Relaxed surfaces of Mo2Ir2B (P63/mmc)

Miller indices refer to the conventional cell with roughly a = 2.9 Å, c = 19.0 Å. A slab's termination, or an adsorbate's site, needn't be the most stable one. Unless it was free, the lattice is the bulk crystal's, which may come from another functional.

A (0001) slab (2 B, 4 Ir and 4 Mo atoms), relaxed in r2SCAN:
10
Lattice="2.842 0 0 -1.421 2.4613 0 0 0 31.319" pbc="T T F"
Ir 0 1.641 7.351
Mo 1.421 0.82 9.425
B 0 1.641 10.91
Mo 1.421 0.82 12.388
Ir 0 1.641 14.542
Ir 1.421 0.82 16.777
Mo 0 1.641 18.931
B 1.421 0.82 20.409
Mo 0 1.641 21.894
Ir 1.421 0.82 23.968

A (0001) slab with N added as an adsorbate (14 B, 28 Ir, 28 Mo and 1 N atoms), relaxed in r2SCAN with the first 35 atoms held:
71
Lattice="-1.421 7.3838 0 -7.1051 2.4613 0 0 0 31.319" pbc="T T F"
Ir -2.842 1.641 6.101
Ir -7.105 4.102 6.101
Ir -4.263 4.102 6.101
Ir -1.421 4.102 6.101
Ir -5.684 6.563 6.101
Ir -2.842 6.563 6.101
Ir -7.105 9.025 6.101
Mo -1.421 0.82 8.175
Mo -5.684 3.282 8.175
Mo -2.842 3.282 8.175
Mo -7.105 5.743 8.175
Mo -4.263 5.743 8.175
Mo -1.421 5.743 8.175
Mo -5.684 8.204 8.175
B -2.842 1.641 9.66
B -7.105 4.102 9.66
B -4.263 4.102 9.66
B -1.421 4.102 9.66
B -5.684 6.563 9.66
B -2.842 6.563 9.66
B -7.105 9.025 9.66
Mo -1.421 0.82 11.138
Mo -5.684 3.282 11.138
Mo -2.842 3.282 11.138
Mo -7.105 5.743 11.138
Mo -4.263 5.743 11.138
Mo -1.421 5.743 11.138
Mo -5.684 8.204 11.138
Ir -2.842 1.641 13.292
Ir -7.105 4.102 13.292
Ir -4.263 4.102 13.292
Ir -1.421 4.102 13.292
Ir -5.684 6.563 13.292
Ir -2.842 6.563 13.292
Ir -7.105 9.025 13.292
Ir -1.423 0.819 15.521
Ir -5.682 3.28 15.521
Ir -2.842 3.284 15.521
Ir -7.103 5.742 15.521
Ir -4.263 5.743 15.518
Ir -1.42 5.746 15.521
Ir -5.687 8.203 15.521
Mo -2.846 1.642 17.662
Mo -7.104 4.098 17.662
Mo -4.261 4.102 17.664
Mo -1.418 4.106 17.662
Mo -5.685 6.561 17.664
Mo -2.843 6.565 17.664
Mo -7.105 9.025 17.671
B -1.428 0.829 19.148
B -2.831 3.284 19.148
B -7.109 5.732 19.148
B -5.679 3.273 19.157
B -4.263 5.743 19.157
B -1.416 5.752 19.157
B -5.694 8.204 19.157
Mo -2.853 1.642 20.623
Mo -7.101 4.092 20.623
Mo -4.251 4.1 20.629
Mo -1.414 4.111 20.623
Mo -5.691 6.554 20.629
Mo -2.846 6.574 20.629
Mo -7.105 9.025 20.648
Ir -1.471 0.872 22.713
Ir -2.773 3.299 22.713
Ir -7.125 5.674 22.713
Ir -4.263 5.743 22.723
Ir -5.675 3.408 22.774
Ir -1.535 5.688 22.774
Ir -5.579 8.133 22.774
N -7.105 9.025 23.574

A (0001) slab with N added as an adsorbate (14 B, 28 Ir, 28 Mo and 1 N atoms), relaxed in r2SCAN with the first 35 atoms held:
71
Lattice="-1.421 7.3838 0 -7.1051 2.4613 0 0 0 31.319" pbc="T T F"
Ir -2.842 1.641 6.101
Ir -7.105 4.102 6.101
Ir -4.263 4.102 6.101
Ir -1.421 4.102 6.101
Ir -5.684 6.563 6.101
Ir -2.842 6.563 6.101
Ir -7.105 9.025 6.101
Mo -1.421 0.82 8.175
Mo -5.684 3.282 8.175
Mo -2.842 3.282 8.175
Mo -7.105 5.743 8.175
Mo -4.263 5.743 8.175
Mo -1.421 5.743 8.175
Mo -5.684 8.204 8.175
B -2.842 1.641 9.66
B -7.105 4.102 9.66
B -4.263 4.102 9.66
B -1.421 4.102 9.66
B -5.684 6.563 9.66
B -2.842 6.563 9.66
B -7.105 9.025 9.66
Mo -1.421 0.82 11.138
Mo -5.684 3.282 11.138
Mo -2.842 3.282 11.138
Mo -7.105 5.743 11.138
Mo -4.263 5.743 11.138
Mo -1.421 5.743 11.138
Mo -5.684 8.204 11.138
Ir -2.842 1.641 13.292
Ir -7.105 4.102 13.292
Ir -4.263 4.102 13.292
Ir -1.421 4.102 13.292
Ir -5.684 6.563 13.292
Ir -2.842 6.563 13.292
Ir -7.105 9.025 13.292
Ir -1.426 0.821 15.518
Ir -5.685 3.283 15.522
Ir -2.84 3.282 15.522
Ir -7.105 5.743 15.518
Ir -4.261 5.739 15.518
Ir -1.418 5.747 15.518
Ir -5.685 8.202 15.522
Mo -2.85 1.645 17.664
Mo -7.111 4.1 17.662
Mo -4.263 4.093 17.664
Mo -1.42 4.108 17.662
Mo -5.68 6.56 17.662
Mo -2.842 6.563 17.669
Mo -7.098 9.029 17.664
B -1.446 0.833 19.15
B -7.105 5.743 19.141
B -4.261 5.715 19.15
B -1.398 5.759 19.15
B -5.685 3.282 19.161
B -2.841 3.282 19.161
B -5.684 8.203 19.161
Mo -7.107 4.1 20.595
Mo -1.422 4.104 20.595
Mo -5.682 6.563 20.595
Mo -2.842 6.563 20.595
Mo -2.844 1.638 20.659
Mo -4.26 4.102 20.659
Mo -7.106 9.027 20.659
Ir -1.43 0.769 22.694
Ir -7.105 5.743 22.697
Ir -4.214 5.761 22.694
Ir -1.461 5.777 22.694
Ir -5.864 3.385 22.796
Ir -2.663 3.386 22.796
Ir -5.683 7.997 22.796
N -4.263 2.461 23.337

A (0001) slab with O added as an adsorbate (14 B, 28 Ir, 28 Mo and 1 O atoms), relaxed in r2SCAN with the first 35 atoms held:
71
Lattice="-1.421 7.3838 0 -7.1051 2.4613 0 0 0 31.319" pbc="T T F"
Ir -2.842 1.641 6.101
Ir -7.105 4.102 6.101
Ir -4.263 4.102 6.101
Ir -1.421 4.102 6.101
Ir -5.684 6.563 6.101
Ir -2.842 6.563 6.101
Ir -7.105 9.025 6.101
Mo -1.421 0.82 8.175
Mo -5.684 3.282 8.175
Mo -2.842 3.282 8.175
Mo -7.105 5.743 8.175
Mo -4.263 5.743 8.175
Mo -1.421 5.743 8.175
Mo -5.684 8.204 8.175
B -2.842 1.641 9.66
B -7.105 4.102 9.66
B -4.263 4.102 9.66
B -1.421 4.102 9.66
B -5.684 6.563 9.66
B -2.842 6.563 9.66
B -7.105 9.025 9.66
Mo -1.421 0.82 11.138
Mo -5.684 3.282 11.138
Mo -2.842 3.282 11.138
Mo -7.105 5.743 11.138
Mo -4.263 5.743 11.138
Mo -1.421 5.743 11.138
Mo -5.684 8.204 11.138
Ir -2.842 1.641 13.292
Ir -7.105 4.102 13.292
Ir -4.263 4.102 13.292
Ir -1.421 4.102 13.292
Ir -5.684 6.563 13.292
Ir -2.842 6.563 13.292
Ir -7.105 9.025 13.292
Ir -1.425 0.821 15.52
Ir -5.686 3.279 15.522
Ir -2.84 3.278 15.52
Ir -7.106 5.746 15.522
Ir -4.26 5.742 15.522
Ir -1.421 5.743 15.518
Ir -5.682 8.208 15.52
Mo -2.842 1.641 17.679
Mo -7.107 4.104 17.662
Mo -4.263 4.099 17.662
Mo -1.423 4.102 17.667
Mo -5.681 6.564 17.662
Mo -2.841 6.565 17.667
Mo -7.104 9.023 17.667
B -5.692 3.285 19.143
B -7.098 5.748 19.143
B -4.262 5.734 19.143
B -1.431 0.825 19.159
B -2.841 3.271 19.159
B -1.421 5.743 19.156
B -5.675 8.211 19.159
Mo -2.842 1.641 20.649
Mo -7.112 4.101 20.63
Mo -4.259 4.096 20.63
Mo -1.416 4.098 20.628
Mo -5.681 6.57 20.63
Mo -2.848 6.561 20.628
Mo -7.104 9.031 20.628
Ir -5.714 3.325 22.709
Ir -7.053 5.747 22.709
Ir -4.286 5.696 22.709
Ir -1.421 5.743 22.705
Ir -1.288 0.739 22.774
Ir -2.838 3.438 22.774
Ir -5.821 8.13 22.774
O -2.842 1.641 23.695

A (0001) slab with O added as an adsorbate (14 B, 28 Ir, 28 Mo and 1 O atoms), relaxed in r2SCAN with the first 35 atoms held:
71
Lattice="-1.421 7.3838 0 -7.1051 2.4613 0 0 0 31.319" pbc="T T F"
Ir -2.842 1.641 6.101
Ir -7.105 4.102 6.101
Ir -4.263 4.102 6.101
Ir -1.421 4.102 6.101
Ir -5.684 6.563 6.101
Ir -2.842 6.563 6.101
Ir -7.105 9.025 6.101
Mo -1.421 0.82 8.175
Mo -5.684 3.282 8.175
Mo -2.842 3.282 8.175
Mo -7.105 5.743 8.175
Mo -4.263 5.743 8.175
Mo -1.421 5.743 8.175
Mo -5.684 8.204 8.175
B -2.842 1.641 9.66
B -7.105 4.102 9.66
B -4.263 4.102 9.66
B -1.421 4.102 9.66
B -5.684 6.563 9.66
B -2.842 6.563 9.66
B -7.105 9.025 9.66
Mo -1.421 0.82 11.138
Mo -5.684 3.282 11.138
Mo -2.842 3.282 11.138
Mo -7.105 5.743 11.138
Mo -4.263 5.743 11.138
Mo -1.421 5.743 11.138
Mo -5.684 8.204 11.138
Ir -2.842 1.641 13.292
Ir -7.105 4.102 13.292
Ir -4.263 4.102 13.292
Ir -1.421 4.102 13.292
Ir -5.684 6.563 13.292
Ir -2.842 6.563 13.292
Ir -7.105 9.025 13.292
Ir -1.424 0.823 15.524
Ir -5.681 3.283 15.524
Ir -2.842 3.282 15.519
Ir -7.102 5.737 15.521
Ir -4.26 5.748 15.521
Ir -1.422 5.739 15.524
Ir -5.69 8.204 15.521
Mo -2.848 1.64 17.663
Mo -7.102 4.092 17.664
Mo -4.261 4.108 17.663
Mo -1.417 4.098 17.663
Mo -5.684 6.563 17.673
Mo -2.835 6.571 17.664
Mo -7.115 9.027 17.664
B -2.842 3.282 19.146
B -1.424 0.827 19.167
B -5.677 3.281 19.167
B -7.104 5.713 19.153
B -1.425 5.737 19.167
B -4.237 5.759 19.153
B -5.711 8.218 19.153
Mo -2.85 1.64 20.603
Mo -4.259 4.109 20.603
Mo -1.417 4.095 20.603
Mo -5.684 6.563 20.588
Mo -7.097 4.096 20.669
Mo -2.841 6.573 20.669
Mo -7.114 9.02 20.669
Ir -2.842 3.282 22.699
Ir -7.041 5.75 22.7
Ir -4.302 5.795 22.7
Ir -5.71 8.145 22.7
Ir -1.631 0.95 22.796
Ir -5.467 3.399 22.796
Ir -1.428 5.496 22.796
O 0 0 23.449
